Relaxed structures from a DFT study of the perfect screw dislocation in ZnTe (F-43m)

They can include metastable forms and reference structures, such as a clean host or a free molecule. Learned potentials proposed many of the starting structures, and made any amorphous part.

A clean dipole's atoms and cell (144 Te and 144 Zn atoms), relaxed in r2SCAN:
288
Lattice="22.8765 -21.157 2.162 22.2172 21.157 -2.1626 0 0 8.6483" pbc="T T T"
Zn 15.826 10.962 -0.754
Zn 30.851 11.061 -0.837
Zn 28.346 7.534 -0.713
Te 28.349 10.181 -0.669
Te 15.825 13.603 -0.692
Te 25.853 6.638 -0.59
Zn 20.838 7.459 -0.584
Te 20.837 10.106 -0.591
Zn 23.328 11.011 -0.562
Zn 18.311 14.492 -0.481
Zn 25.803 14.562 -0.478
Te 23.315 13.656 -0.44
Te 18.262 17.13 -0.217
Te 25.738 17.206 -0.229
Zn 20.732 18.051 -0.149
Te 2.134 -0.437 0.189
Zn 42.209 0.4 0.285
Zn 4.605 0.484 0.251
Zn 13.528 -3.109 0.436
Te 39.733 -0.523 0.376
Te 9.611 -0.392 0.452
Te 4.571 3.122 0.49
Te 33.692 -3.897 0.615
Zn 37.155 3.915 0.733
Zn 7.056 4.018 0.672
Te 7.059 6.66 0.732
Zn 33.684 -6.54 0.895
Zn 34.618 0.43 0.913
Te 37.134 6.568 0.884
Te 34.642 3.064 0.971
Zn 9.563 7.511 0.984
Zn 12.063 11.03 1.082
Zn 12.07 0.431 1.247
Te 12.095 3.065 1.191
Zn 32.11 7.511 1.178
Zn 11.136 -6.539 1.267
Te 14.587 6.568 1.278
Te 32.108 10.161 1.286
Zn 14.609 3.915 1.429
Te 29.606 6.66 1.43
Te 17.085 10.085 1.426
Te 8.633 -7.444 1.481
Te 11.145 -3.896 1.547
Zn 29.603 4.018 1.49
Zn 17.088 7.439 1.465
Zn 27.084 11.047 1.516
Te 19.623 3.044 1.647
Te 22.101 6.597 1.588
Zn 24.592 7.502 1.575
Te 24.59 10.148 1.59
Zn 19.579 10.974 1.568
Zn 36.076 -3.11 1.727
Te 32.158 -0.391 1.71
Te 27.118 3.123 1.673
Zn 22.11 3.952 1.699
Te 19.569 13.618 1.675
Te 27.073 13.695 1.653
Zn 22.053 14.526 1.74
Te 17.185 -0.522 1.786
Zn 5.993 -3.024 1.869
Zn 19.662 0.4 1.877
Zn 27.152 0.484 1.912
Te 24.681 -0.437 1.973
Te 21.994 17.168 1.984
Zn 24.468 18.088 1.974
Te 22.323 -3.989 2.341
Zn 24.797 -3.068 2.35
Zn 17.329 -3.136 2.356
Te 43.486 -0.476 2.405
Te 5.864 -0.406 2.389
Zn 0.868 0.443 2.382
Te 29.819 -3.923 2.521
Zn 22.44 -17.205 2.626
Te 19.898 -7.539 2.649
Zn 22.382 -6.63 2.585
Te 14.862 -4.041 2.606
Zn 32.27 -2.977 2.551
Zn 38.423 0.345 2.605
Zn 8.329 0.512 2.617
Te 19.953 -18.113 2.678
Te 22.431 -14.56 2.737
Zn 24.921 -13.655 2.749
Te 24.92 -11.009 2.734
Te 27.403 -7.463 2.671
Zn 19.909 -10.183 2.756
Zn 27.413 -10.11 2.808
Zn 29.902 -6.576 2.797
Te 38.406 3.006 2.848
Te 8.322 3.145 2.85
Zn 17.418 -13.718 2.859
Te 17.415 -11.072 2.899
Zn 14.891 -6.672 2.868
Te 35.956 -0.595 2.86
Te 32.437 -10.996 3.039
Te 34.94 -7.478 3.121
Zn 35.878 7.472 3.085
Zn 12.392 -10.127 3.242
Zn 33.365 3.965 3.196
Te 10.825 6.613 3.188
Zn 10.818 3.965 3.29
Te 33.372 6.613 3.298
Te 13.322 10.122 3.288
Te 12.393 -7.478 3.365
Zn 13.331 7.472 3.401
Zn 30.851 11.061 3.487
Zn 37.438 -6.673 3.619
Te 13.41 -0.595 3.626
Te 15.86 3.006 3.638
Te 30.869 3.145 3.637
Zn 28.346 7.535 3.611
Zn 15.826 10.962 3.57
Te 15.825 13.603 3.633
Zn 7.355 -6.576 3.689
Te 18.345 6.56 3.65
Te 25.853 6.638 3.734
Zn 20.838 7.459 3.74
Te 20.837 10.106 3.733
Te 28.349 10.181 3.655
Zn 18.352 3.91 3.778
Zn 25.859 3.994 3.83
Zn 23.328 11.011 3.762
Zn 18.311 14.492 3.843
Zn 25.803 14.562 3.846
Te 37.409 -4.042 3.881
Zn 9.724 -2.978 3.933
Zn 15.877 0.345 3.881
Zn 30.876 0.512 3.869
Te 23.374 3.085 3.879
Te 23.315 13.656 3.884
Te 7.273 -3.923 3.965
Zn 39.876 -3.137 4.131
Te 20.94 -0.476 4.081
Te 28.411 -0.406 4.097
Zn 23.416 0.443 4.105
Te 18.262 17.13 4.108
Te 25.738 17.206 4.095
Zn 20.732 18.051 4.176
Te 18.591 -4.027 4.541
Zn 21.062 -3.106 4.473
Te 2.134 -0.437 4.513
Te 26.067 -3.951 4.553
Zn 28.54 -3.024 4.617
Zn 42.209 0.4 4.609
Zn 4.605 0.484 4.575
Te 39.732 -0.523 4.7
Te 23.704 -18.073 4.77
Zn 26.188 -17.163 4.818
Te 23.644 -7.501 4.765
Zn 18.641 -6.665 4.806
Zn 26.132 -6.595 4.803
Zn 13.529 -3.109 4.76
Te 9.611 -0.392 4.776
Te 4.571 3.123 4.814
Zn 18.681 -17.247 4.871
Te 26.182 -14.519 4.915
Zn 21.168 -13.698 4.909
Te 21.167 -11.051 4.915
Zn 23.658 -10.146 4.886
Te 33.692 -3.896 4.939
Te 18.675 -14.597 4.998
Zn 28.675 -13.623 5.037
Te 28.678 -10.976 4.994
Te 16.154 -7.554 5.016
Te 31.18 -7.444 5.006
Zn 7.056 4.018 4.996
Zn 16.156 -10.195 5.079
Zn 37.156 3.915 5.057
Te 7.059 6.66 5.056
Zn 31.181 -10.096 5.162
Zn 33.683 -6.539 5.22
Zn 34.617 0.431 5.24
Te 37.134 6.568 5.208
Te 34.642 3.065 5.296
Zn 9.563 7.512 5.308
Te 13.651 -11.036 5.361
Zn 12.063 11.03 5.407
Te 12.095 3.065 5.515
Zn 32.11 7.511 5.503
Zn 11.136 -6.54 5.591
Zn 12.07 0.431 5.572
Te 14.587 6.568 5.602
Te 32.108 10.161 5.61
Te 17.085 10.085 5.75
Te 8.633 -7.444 5.805
Zn 14.609 3.915 5.753
Zn 29.603 4.018 5.814
Te 29.606 6.66 5.754
Zn 17.088 7.439 5.789
Zn 27.084 11.047 5.841
Te 11.145 -3.896 5.871
Te 22.101 6.597 5.912
Zn 24.592 7.502 5.899
Te 24.59 10.148 5.914
Zn 19.579 10.974 5.892
Te 32.158 -0.391 6.034
Te 19.623 3.044 5.971
Te 27.118 3.123 5.997
Zn 22.11 3.952 6.023
Te 19.569 13.618 6
Te 27.073 13.695 5.977
Zn 36.075 -3.111 6.051
Te 17.186 -0.522 6.111
Zn 22.053 14.526 6.064
Zn 5.993 -3.023 6.194
Zn 19.662 0.4 6.202
Zn 27.152 0.484 6.236
Te 24.681 -0.437 6.298
Te 21.994 17.168 6.308
Zn 24.468 18.088 6.298
Te 22.323 -3.989 6.665
Zn 17.329 -3.136 6.679
Zn 24.797 -3.068 6.674
Te 43.487 -0.476 6.729
Te 5.864 -0.406 6.713
Zn 0.869 0.443 6.706
Te 29.82 -3.923 6.846
Zn 22.44 -17.205 6.95
Zn 22.382 -6.63 6.909
Te 14.861 -4.041 6.93
Zn 32.271 -2.978 6.877
Zn 38.425 0.345 6.93
Zn 8.329 0.512 6.941
Te 19.953 -18.113 7.002
Te 19.898 -7.539 6.973
Te 27.403 -7.462 6.996
Te 22.431 -14.56 7.061
Zn 24.921 -13.655 7.073
Te 24.92 -11.009 7.059
Zn 19.909 -10.183 7.081
Zn 27.413 -10.11 7.132
Zn 29.902 -6.576 7.121
Zn 17.418 -13.718 7.183
Te 17.415 -11.072 7.223
Zn 14.89 -6.672 7.192
Te 35.957 -0.594 7.184
Te 38.407 3.006 7.172
Te 8.322 3.145 7.174
Te 32.437 -10.996 7.363
Te 34.94 -7.479 7.445
Zn 35.878 7.472 7.41
Zn 33.364 3.966 7.521
Te 10.825 6.613 7.512
Zn 12.392 -10.127 7.566
Zn 10.818 3.966 7.614
Te 33.372 6.613 7.622
Te 13.322 10.121 7.612
Te 12.393 -7.478 7.69
Zn 13.331 7.472 7.725
Zn 37.437 -6.672 7.943
Zn 7.355 -6.576 8.014
Te 13.41 -0.594 7.951
Te 15.86 3.006 7.962
Te 30.869 3.145 7.96
Te 18.345 6.56 7.974
Zn 18.352 3.91 8.102
Te 37.408 -4.041 8.205
Zn 15.877 0.345 8.205
Zn 30.877 0.512 8.193
Te 23.374 3.085 8.203
Zn 25.859 3.994 8.154
Te 7.273 -3.923 8.289
Zn 9.724 -2.978 8.257
Te 20.94 -0.476 8.406
Te 28.412 -0.406 8.421
Zn 23.416 0.443 8.429
Zn 39.876 -3.136 8.455
Zn 21.062 -3.106 8.797
Te 18.591 -4.027 8.865
Te 26.067 -3.951 8.877
Zn 28.539 -3.023 8.941
Te 23.704 -18.072 9.094
Zn 26.189 -17.163 9.143
Te 23.644 -7.501 9.089
Zn 18.641 -6.665 9.13
Zn 26.132 -6.595 9.127
Zn 18.681 -17.247 9.195
Te 26.183 -14.519 9.239
Zn 21.168 -13.698 9.233
Te 21.167 -11.051 9.24
Zn 23.658 -10.147 9.211
Te 18.675 -14.597 9.323
Te 28.678 -10.976 9.318
Te 16.154 -7.554 9.34
Te 31.18 -7.444 9.33
Zn 28.676 -13.623 9.361
Zn 16.156 -10.195 9.403
Zn 31.181 -10.096 9.486
Te 13.651 -11.035 9.685

A clean dipole's atoms and cell (144 Te and 144 Zn atoms), relaxed in r2SCAN:
288
Lattice="22.9788 -21.1906 2.1604 22.2197 21.1906 -2.1621 0 0 8.6483" pbc="T T T"
Zn 32.448 11.051 -1.029
Te 14.891 10.085 -0.866
Te 29.929 10.221 -0.795
Zn 14.909 7.436 -0.747
Zn 17.391 10.966 -0.69
Te 17.387 13.611 -0.69
Zn 27.392 14.599 -0.669
Te 19.93 6.578 -0.555
Te 27.435 6.679 -0.576
Te 22.411 10.141 -0.596
Zn 24.901 11.052 -0.625
Te 24.898 13.7 -0.58
Zn 19.875 14.516 -0.572
Zn 22.416 7.494 -0.52
Zn 19.957 3.931 -0.363
Zn 27.44 4.041 -0.391
Te 19.854 17.162 -0.432
Zn 22.332 18.08 -0.389
Te 24.977 3.106 -0.296
Te 22.241 20.723 -0.109
Te 22.621 -0.467 0.068
Zn 17.654 0.375 0.066
Zn 25.076 0.471 0.057
Te 15.21 -0.555 0.155
Te 30.023 -0.414 0.158
Zn 22.711 -3.11 0.348
Te 6.109 3.154 0.336
Te 27.75 -3.939 0.463
Zn 38.774 3.871 0.475
Zn 15.232 -3.172 0.56
Zn 30.263 -3.084 0.581
Zn 8.558 4.101 0.64
Te 36.289 2.946 0.703
Te 8.596 6.723 0.767
Te 32.823 -7.49 0.875
Zn 12.746 -6.669 0.96
Te 12.743 -4.038 0.967
Zn 33.727 7.496 0.986
Te 11.116 10.145 1.033
Zn 11.128 7.496 1.135
Te 33.715 10.145 1.089
Te 10.224 -7.491 1.245
Zn 35.346 -6.669 1.16
Te 35.342 -4.038 1.153
Zn 13.632 10.982 1.263
Te 13.69 2.946 1.418
Te 31.195 6.723 1.355
Zn 28.664 11.094 1.392
Zn 7.663 -3.084 1.54
Zn 31.157 4.101 1.482
Te 16.163 6.533 1.455
Te 18.652 10.091 1.489
Te 26.169 10.192 1.528
Te 28.669 13.741 1.464
Zn 16.126 14.487 1.46
Zn 37.832 -3.172 1.56
Zn 16.175 3.871 1.646
Zn 18.656 7.441 1.582
Zn 26.168 7.547 1.588
Zn 21.143 11.001 1.561
Te 21.139 13.649 1.587
Zn 23.627 14.559 1.597
Te 5.151 -3.939 1.658
Te 23.685 6.63 1.655
Te 23.602 17.208 1.748
Te 21.238 3.057 1.837
Te 28.708 3.154 1.785
Zn 23.709 3.986 1.842
Te 37.81 -0.555 1.966
Te 7.424 -0.414 1.963
Zn 40.253 0.375 2.055
Zn 2.477 0.471 2.065
Zn 13.819 0.316 2.214
Zn 21.366 0.422 2.199
Te 18.912 -0.512 2.253
Te 26.331 -0.427 2.257
Zn 28.768 0.539 2.264
Te 21.618 -18.134 2.446
Zn 24.088 -17.205 2.44
Zn 9.686 0.694 2.442
Te 23.981 -3.983 2.535
Zn 18.969 -3.153 2.542
Zn 4.841 4.041 2.512
Te 24.064 -14.561 2.628
Zn 26.466 -3.073 2.584
Te 40.081 3.001 2.572
Zn 19.036 -13.75 2.7
Zn 26.548 -13.644 2.694
Zn 21.522 -10.19 2.722
Te 21.518 -7.541 2.696
Zn 24.007 -6.631 2.685
Te 16.494 -4.065 2.714
Te 16.543 -14.658 2.828
Te 19.031 -11.1 2.794
Te 26.549 -10.999 2.754
Te 29.048 -7.45 2.818
Zn 16.505 -6.703 2.823
Te 31.572 -3.921 2.816
Te 9.869 3.254 2.832
Zn 29.044 -10.097 2.89
Zn 14.012 -10.209 3.02
Zn 31.561 -6.579 2.99
Te 34.243 -0.498 3.006
Zn 35.041 3.928 2.978
Te 14.005 -7.568 3.087
Te 34.993 6.581 3.092
Zn 11.503 -3.09 3.161
Zn 34.102 -3.09 3.283
Zn 32.448 11.051 3.295
Te 36.604 -7.567 3.357
Te 11.644 -0.498 3.438
Te 12.394 6.58 3.354
Zn 8.962 -6.578 3.454
Zn 12.442 3.928 3.467
Zn 29.92 7.583 3.542
Te 14.891 10.085 3.458
Te 29.929 10.221 3.529
Te 8.973 -3.92 3.629
Te 32.468 3.254 3.614
Zn 14.908 7.436 3.577
Zn 17.391 10.966 3.634
Te 17.387 13.611 3.634
Te 39.093 -4.065 3.73
Te 27.435 6.679 3.749
Te 22.411 10.141 3.728
Zn 24.901 11.051 3.699
Te 24.898 13.7 3.744
Zn 27.393 14.599 3.655
Te 19.93 6.578 3.769
Zn 22.416 7.494 3.805
Zn 19.875 14.516 3.752
Zn 41.569 -3.153 3.902
Zn 3.867 -3.073 3.861
Te 17.482 3.001 3.872
Zn 27.44 4.041 3.934
Te 19.854 17.162 3.892
Zn 22.332 18.08 3.935
Zn 32.285 0.694 4.004
Te 24.977 3.106 4.029
Zn 19.956 3.931 3.961
Te 41.511 -0.512 4.192
Te 3.732 -0.427 4.189
Zn 36.418 0.316 4.232
Zn 43.965 0.422 4.245
Zn 6.168 0.539 4.182
Te 22.242 20.723 4.215
Te 22.621 -0.467 4.392
Zn 17.655 0.375 4.39
Zn 25.076 0.471 4.381
Te 15.211 -0.556 4.48
Te 30.023 -0.414 4.483
Te 25.356 -18.085 4.578
Zn 20.336 -17.26 4.645
Te 20.234 -4.029 4.716
Zn 22.711 -3.11 4.672
Te 6.109 3.154 4.66
Te 20.31 -14.613 4.837
Zn 22.795 -13.697 4.802
Te 27.75 -3.939 4.787
Zn 38.774 3.871 4.799
Te 27.814 -14.512 4.858
Te 22.79 -11.05 4.879
Zn 25.28 -10.139 4.908
Te 25.277 -7.491 4.863
Zn 20.255 -6.674 4.855
Zn 15.233 -3.172 4.885
Zn 30.263 -3.084 4.905
Zn 15.288 -13.755 5.03
Zn 17.771 -10.224 4.974
Te 17.767 -7.58 4.974
Zn 27.772 -6.592 4.952
Te 36.289 2.946 5.027
Zn 8.558 4.101 4.964
Zn 30.3 -13.607 5.064
Te 15.271 -11.106 5.149
Te 30.309 -10.97 5.077
Te 8.596 6.723 5.091
Te 32.823 -7.491 5.2
Zn 32.828 -10.14 5.311
Zn 12.746 -6.669 5.284
Te 12.743 -4.038 5.291
Zn 33.727 7.496 5.31
Te 11.116 10.145 5.357
Te 33.715 10.145 5.413
Zn 35.346 -6.669 5.484
Te 35.342 -4.038 5.477
Zn 11.128 7.496 5.459
Te 10.224 -7.49 5.569
Zn 13.632 10.981 5.587
Te 13.69 2.946 5.742
Te 31.195 6.723 5.679
Zn 28.664 11.094 5.716
Zn 31.157 4.101 5.806
Te 16.163 6.533 5.78
Te 18.652 10.091 5.813
Te 28.668 13.741 5.788
Zn 16.126 14.487 5.785
Zn 37.832 -3.172 5.884
Zn 7.663 -3.084 5.864
Zn 18.656 7.441 5.906
Zn 26.168 7.547 5.912
Te 26.169 10.192 5.852
Zn 21.143 11.001 5.885
Te 21.139 13.649 5.912
Zn 23.627 14.559 5.922
Te 5.151 -3.939 5.982
Zn 16.175 3.871 5.97
Te 23.685 6.63 5.979
Te 28.708 3.154 6.11
Te 23.602 17.208 6.072
Te 21.238 3.057 6.161
Zn 23.709 3.986 6.166
Te 37.81 -0.555 6.29
Te 7.423 -0.414 6.287
Zn 40.253 0.375 6.379
Zn 2.477 0.471 6.389
Zn 13.82 0.315 6.539
Zn 21.366 0.422 6.524
Te 18.912 -0.512 6.577
Te 26.331 -0.427 6.581
Zn 28.768 0.539 6.588
Te 21.618 -18.134 6.77
Zn 24.089 -17.205 6.764
Zn 9.686 0.694 6.766
Zn 4.841 4.041 6.836
Te 23.981 -3.983 6.859
Zn 18.97 -3.153 6.866
Zn 26.466 -3.073 6.908
Te 40.081 3.001 6.897
Te 24.064 -14.561 6.952
Zn 19.036 -13.75 7.025
Zn 26.548 -13.644 7.018
Zn 21.522 -10.19 7.046
Te 21.518 -7.541 7.02
Zn 24.007 -6.631 7.01
Te 16.494 -4.065 7.038
Te 19.031 -11.1 7.118
Te 26.549 -10.999 7.078
Te 29.048 -7.45 7.143
Zn 16.505 -6.703 7.147
Te 31.572 -3.921 7.14
Te 16.543 -14.658 7.152
Zn 29.044 -10.097 7.214
Te 9.869 3.254 7.156
Zn 14.012 -10.209 7.344
Zn 31.561 -6.579 7.314
Te 34.243 -0.498 7.331
Zn 35.041 3.929 7.303
Te 14.005 -7.568 7.411
Te 34.993 6.581 7.416
Zn 11.502 -3.09 7.485
Zn 34.101 -3.09 7.608
Te 36.604 -7.567 7.681
Te 12.394 6.581 7.678
Zn 8.962 -6.579 7.778
Te 11.643 -0.499 7.762
Zn 12.442 3.929 7.791
Te 32.468 3.254 7.938
Zn 29.92 7.583 7.866
Te 8.972 -3.921 7.953
Te 39.094 -4.066 8.054
Zn 41.569 -3.153 8.227
Zn 3.867 -3.073 8.186
Te 17.482 3.001 8.197
Zn 32.285 0.694 8.327
Te 41.511 -0.512 8.516
Te 3.732 -0.427 8.513
Zn 6.168 0.539 8.506
Zn 36.418 0.316 8.556
Zn 43.965 0.422 8.569
Te 25.356 -18.085 8.902
Zn 20.336 -17.26 8.969
Te 20.234 -4.029 9.04
Zn 22.795 -13.697 9.126
Te 20.31 -14.613 9.161
Te 27.814 -14.512 9.182
Te 22.79 -11.05 9.203
Zn 25.28 -10.139 9.232
Te 25.277 -7.491 9.187
Zn 20.255 -6.674 9.18
Zn 17.771 -10.224 9.298
Te 17.766 -7.579 9.298
Zn 27.772 -6.592 9.276
Zn 15.288 -13.755 9.354
Zn 30.3 -13.607 9.388
Te 30.309 -10.97 9.401
Te 15.271 -11.106 9.473
Zn 32.828 -10.14 9.635

A clean dipole's atoms and cell (144 Te and 144 Zn atoms), relaxed in r2SCAN:
288
Lattice="23.0115 -21.1934 2.1745 22.1905 21.1934 -2.2421 0 0 8.6483" pbc="T T T"
Zn 32.436 11.055 -1.087
Te 14.875 10.083 -0.935
Te 29.917 10.226 -0.854
Zn 17.376 10.963 -0.757
Te 17.37 13.61 -0.755
Te 22.395 10.137 -0.66
Zn 24.886 11.051 -0.687
Zn 27.381 14.604 -0.728
Te 19.909 6.564 -0.625
Te 27.422 6.682 -0.637
Zn 22.395 7.486 -0.585
Te 24.886 13.702 -0.641
Zn 19.858 14.515 -0.636
Zn 27.428 4.043 -0.45
Te 19.833 17.161 -0.495
Te 24.965 3.106 -0.357
Zn 22.31 18.079 -0.449
Te 22.208 20.722 -0.167
Te 22.626 -0.47 0.027
Zn 17.61 0.303 0.031
Zn 25.077 0.472 0.009
Te 30.028 -0.409 0.108
Zn 22.725 -3.112 0.323
Te 6.085 3.163 0.348
Te 27.765 -3.935 0.427
Zn 38.769 3.872 0.422
Zn 30.275 -3.078 0.536
Zn 15.31 -3.164 0.629
Te 36.283 2.948 0.649
Zn 8.521 4.129 0.637
Te 8.576 6.746 0.733
Te 32.838 -7.475 0.827
Zn 33.717 7.5 0.929
Zn 12.761 -6.652 0.98
Te 12.773 -4.02 1.001
Zn 11.11 7.533 1.032
Te 11.098 10.174 0.957
Te 33.703 10.15 1.031
Zn 35.363 -6.663 1.109
Te 35.354 -4.032 1.103
Zn 13.622 10.988 1.194
Te 10.241 -7.486 1.269
Te 13.673 2.917 1.298
Te 31.184 6.728 1.295
Zn 28.652 11.098 1.332
Zn 31.149 4.105 1.421
Te 16.15 6.534 1.377
Te 18.638 10.089 1.423
Te 28.658 13.748 1.406
Zn 16.111 14.49 1.396
Zn 37.844 -3.17 1.509
Zn 16.141 3.872 1.533
Zn 18.644 7.437 1.512
Zn 26.152 7.548 1.526
Te 26.156 10.195 1.467
Zn 21.129 10.999 1.497
Te 21.124 13.649 1.524
Zn 23.612 14.559 1.536
Zn 7.686 -3.083 1.568
Te 23.668 6.628 1.591
Te 5.171 -3.933 1.683
Te 28.7 3.159 1.726
Te 23.585 17.209 1.688
Te 21.217 3.05 1.764
Zn 23.688 3.982 1.778
Te 37.814 -0.554 1.915
Te 7.447 -0.404 2.013
Zn 40.257 0.375 2.005
Zn 14.05 0.242 2.09
Zn 2.466 0.471 2.093
Te 18.915 -0.524 2.224
Te 26.337 -0.425 2.209
Zn 21.362 0.415 2.156
Zn 28.77 0.545 2.212
Te 21.644 -18.14 2.472
Zn 24.112 -17.207 2.465
Te 24 -3.985 2.509
Zn 18.997 -3.159 2.538
Zn 26.48 -3.07 2.548
Zn 9.666 0.769 2.542
Te 40.077 3.001 2.519
Zn 4.823 4.049 2.524
Te 24.088 -14.565 2.639
Zn 19.059 -13.76 2.717
Zn 26.569 -13.642 2.696
Te 26.57 -10.998 2.745
Zn 21.544 -10.196 2.723
Te 21.541 -7.549 2.689
Zn 24.026 -6.633 2.668
Te 16.564 -14.66 2.849
Te 19.056 -11.112 2.804
Te 29.065 -7.445 2.789
Zn 16.535 -6.727 2.842
Te 16.536 -4.098 2.76
Te 31.584 -3.914 2.771
Te 9.847 3.314 2.828
Zn 29.063 -10.09 2.867
Zn 31.577 -6.571 2.947
Zn 35.035 3.931 2.924
Zn 14.03 -10.206 3.04
Te 34.247 -0.494 2.954
Te 34.983 6.584 3.034
Te 14.023 -7.564 3.103
Zn 11.54 -3.134 3.216
Zn 34.112 -3.085 3.234
Te 12.373 6.649 3.241
Zn 32.437 11.058 3.237
Te 36.622 -7.563 3.306
Te 11.742 -0.481 3.266
Zn 12.436 4.019 3.297
Te 14.882 10.095 3.391
Zn 8.983 -6.573 3.479
Zn 14.903 7.447 3.499
Zn 29.908 7.588 3.482
Te 29.918 10.228 3.47
Te 32.461 3.259 3.553
Zn 17.382 10.97 3.568
Zn 24.885 11.05 3.638
Te 17.374 13.614 3.57
Zn 27.376 14.597 3.597
Te 39.106 -4.065 3.68
Te 8.994 -3.906 3.664
Te 19.913 6.575 3.703
Te 27.422 6.683 3.687
Zn 22.399 7.491 3.741
Te 22.395 10.139 3.665
Te 24.882 13.699 3.684
Zn 19.861 14.517 3.689
Te 17.464 3 3.775
Te 19.836 17.163 3.829
Zn 41.581 -3.155 3.854
Zn 3.878 -3.073 3.885
Zn 32.285 0.699 3.944
Zn 19.942 3.926 3.891
Zn 27.427 4.044 3.873
Zn 22.313 18.081 3.875
Te 24.964 3.107 3.966
Te 41.514 -0.514 4.143
Te 3.731 -0.428 4.213
Zn 36.421 0.318 4.181
Zn 43.967 0.419 4.2
Zn 6.16 0.55 4.219
Te 22.216 20.724 4.156
Te 22.631 -0.472 4.348
Zn 25.08 0.473 4.332
Te 15.24 -0.556 4.441
Te 30.026 -0.408 4.432
Zn 17.683 0.395 4.362
Te 25.377 -18.088 4.605
Zn 22.733 -3.113 4.648
Zn 20.361 -17.266 4.671
Te 20.264 -4.042 4.706
Te 6.099 3.163 4.669
Zn 38.769 3.872 4.746
Zn 22.818 -13.701 4.813
Te 25.296 -7.492 4.845
Te 27.763 -3.935 4.751
Te 20.334 -14.62 4.855
Te 27.836 -14.508 4.86
Te 22.812 -11.055 4.881
Zn 25.3 -10.139 4.898
Zn 20.28 -6.684 4.851
Zn 27.788 -6.586 4.922
Zn 15.273 -3.167 4.915
Zn 30.274 -3.076 4.859
Zn 17.796 -10.244 4.987
Te 17.797 -7.606 4.984
Te 36.284 2.948 4.973
Zn 8.542 4.119 4.98
Zn 15.308 -13.755 5.052
Zn 30.32 -13.598 5.052
Te 30.328 -10.962 5.053
Te 8.584 6.737 5.065
Te 15.289 -11.106 5.168
Te 32.839 -7.484 5.154
Zn 32.848 -10.133 5.263
Zn 12.771 -6.669 5.305
Te 12.779 -4.029 5.341
Zn 33.717 7.5 5.253
Te 11.101 10.155 5.293
Zn 35.362 -6.665 5.434
Te 35.354 -4.034 5.427
Zn 11.123 7.504 5.386
Te 33.703 10.151 5.355
Te 13.582 3.034 5.531
Zn 13.619 10.987 5.52
Te 10.245 -7.482 5.593
Zn 13.055 0.404 5.574
Te 31.184 6.727 5.619
Zn 31.148 4.105 5.745
Te 16.131 6.507 5.704
Te 18.633 10.08 5.748
Zn 28.653 11.1 5.657
Te 28.66 13.75 5.729
Zn 16.11 14.49 5.72
Zn 37.843 -3.171 5.833
Zn 18.627 7.424 5.839
Te 26.157 10.196 5.791
Zn 21.124 10.994 5.823
Te 21.122 13.645 5.849
Zn 7.669 -3.088 5.906
Zn 16.151 3.827 5.876
Te 23.671 6.63 5.915
Zn 26.154 7.549 5.851
Zn 23.61 14.556 5.861
Te 5.159 -3.944 6.007
Te 28.699 3.159 6.05
Te 23.583 17.207 6.013
Te 21.224 3.05 6.093
Zn 23.693 3.984 6.104
Te 37.813 -0.555 6.239
Te 7.385 -0.423 6.338
Zn 40.255 0.375 6.33
Zn 2.479 0.47 6.416
Te 18.927 -0.522 6.543
Te 26.336 -0.425 6.535
Zn 21.372 0.414 6.476
Zn 28.769 0.545 6.537
Te 21.642 -18.14 6.797
Zn 24.109 -17.207 6.79
Te 24.001 -3.985 6.836
Zn 18.985 -3.165 6.846
Te 40.077 3.001 6.843
Zn 4.825 4.047 6.842
Zn 26.481 -3.07 6.874
Zn 9.617 0.679 6.911
Te 24.087 -14.565 6.963
Zn 19.06 -13.76 7.043
Zn 26.567 -13.641 7.02
Zn 21.544 -10.196 7.049
Te 21.541 -7.549 7.017
Zn 24.026 -6.633 6.994
Te 19.056 -11.113 7.133
Te 26.569 -10.997 7.068
Te 29.064 -7.443 7.111
Te 16.524 -4.092 7.061
Te 31.583 -3.912 7.094
Te 16.564 -14.66 7.173
Zn 29.061 -10.088 7.189
Zn 16.536 -6.718 7.15
Te 9.828 3.252 7.171
Zn 35.035 3.932 7.249
Zn 31.576 -6.568 7.268
Te 34.248 -0.493 7.278
Zn 14.031 -10.206 7.365
Te 14.026 -7.564 7.434
Te 34.984 6.585 7.358
Zn 11.534 -3.05 7.523
Te 36.621 -7.564 7.631
Zn 34.113 -3.085 7.558
Te 12.376 6.57 7.595
Te 11.732 -0.439 7.662
Zn 12.42 3.901 7.701
Zn 8.984 -6.569 7.804
Zn 14.889 7.432 7.825
Zn 29.908 7.587 7.806
Te 32.461 3.259 7.877
Te 39.106 -4.065 8.004
Te 9.002 -3.905 7.985
Te 17.446 2.956 8.107
Zn 41.581 -3.155 8.178
Zn 3.876 -3.076 8.211
Zn 19.915 3.91 8.208
Zn 32.287 0.699 8.271
Te 41.515 -0.513 8.466
Te 3.727 -0.43 8.548
Zn 36.421 0.317 8.505
Zn 43.967 0.419 8.521
Te 15.214 -0.66 8.645
Zn 6.155 0.546 8.562
Te 25.379 -18.088 8.927
Zn 20.361 -17.267 8.996
Te 20.252 -4.034 9.028
Zn 22.818 -13.702 9.138
Te 20.335 -14.622 9.18
Te 27.835 -14.509 9.182
Te 22.814 -11.056 9.205
Zn 25.301 -10.139 9.223
Te 25.298 -7.492 9.17
Zn 20.275 -6.677 9.176
Zn 27.789 -6.587 9.247
Zn 17.794 -10.233 9.311
Te 17.79 -7.592 9.307
Zn 15.309 -13.755 9.376
Zn 30.316 -13.592 9.371
Te 30.325 -10.957 9.374
Te 15.29 -11.106 9.493
Zn 32.843 -10.121 9.579
